Relaxed surfaces of Si24V24As22TeSb (P4mm)

Miller indices refer to the conventional cell with roughly a = 6.8 Å, c = 22.5 Å. A slab's termination, or an adsorbate's site, needn't be the most stable one. Unless it was free, the lattice is the bulk crystal's, which may come from another functional.

A (001) slab (22 As, 1 Sb, 24 Si, 1 Te and 24 V atoms), relaxed in r2SCAN with the first 40 atoms held:
72
Lattice="6.8064 0 0 0 6.8064 0 0 0 35.2271" pbc="T T F"
V 0 0 12.141
V 3.403 0 12.141
V 0 3.403 12.141
V 3.403 3.403 12.134
As 1.702 1.702 13.122
As 5.104 1.702 13.122
As 1.702 5.104 13.122
As 5.104 5.104 13.122
As 0 0 14.827
As 3.403 0 14.828
As 0 3.403 14.828
As 3.403 3.403 14.825
V 1.702 1.702 15.806
V 5.105 1.702 15.806
V 1.702 5.105 15.806
V 5.105 5.105 15.806
Si 1.702 0 17.686
Si 5.105 0 17.686
Si 0 1.702 17.686
Si 3.403 1.702 17.686
Si 1.702 3.403 17.686
Si 5.105 3.403 17.686
Si 0 5.105 17.686
Si 3.403 5.105 17.686
V 0 0 19.567
V 3.403 0 19.567
V 0 3.403 19.567
V 3.403 3.403 19.567
As 1.702 1.702 20.548
As 5.105 1.702 20.548
As 1.702 5.105 20.548
As 5.105 5.105 20.548
As 0 0 22.249
As 3.403 0 22.247
As 0 3.403 22.247
As 3.403 3.403 22.25
V 1.7 1.7 23.231
V 5.106 1.7 23.231
V 1.7 5.106 23.231
V 5.106 5.106 23.231
Te 0 0 7.021
Sb 3.403 3.403 7.057
As 3.403 0 7.525
As 0 3.403 7.525
V 1.695 1.695 8.404
V 5.111 1.695 8.404
V 1.695 5.111 8.404
V 5.111 5.111 8.404
Si 1.702 0 10.265
Si 5.105 0 10.265
Si 0 1.702 10.265
Si 3.403 1.702 10.251
Si 1.702 3.403 10.251
Si 5.104 3.403 10.251
Si 0 5.105 10.265
Si 3.403 5.104 10.251
Si 1.701 0 25.116
Si 5.105 0 25.116
Si 0 1.701 25.116
Si 3.403 1.701 25.115
Si 1.701 3.403 25.115
Si 5.105 3.403 25.115
Si 0 5.105 25.116
Si 3.403 5.105 25.115
V 0 0 26.971
V 3.403 0 26.97
V 0 3.403 26.97
V 3.403 3.403 26.969
As 1.702 1.702 27.942
As 5.105 1.702 27.942
As 1.702 5.105 27.942
As 5.105 5.105 27.942
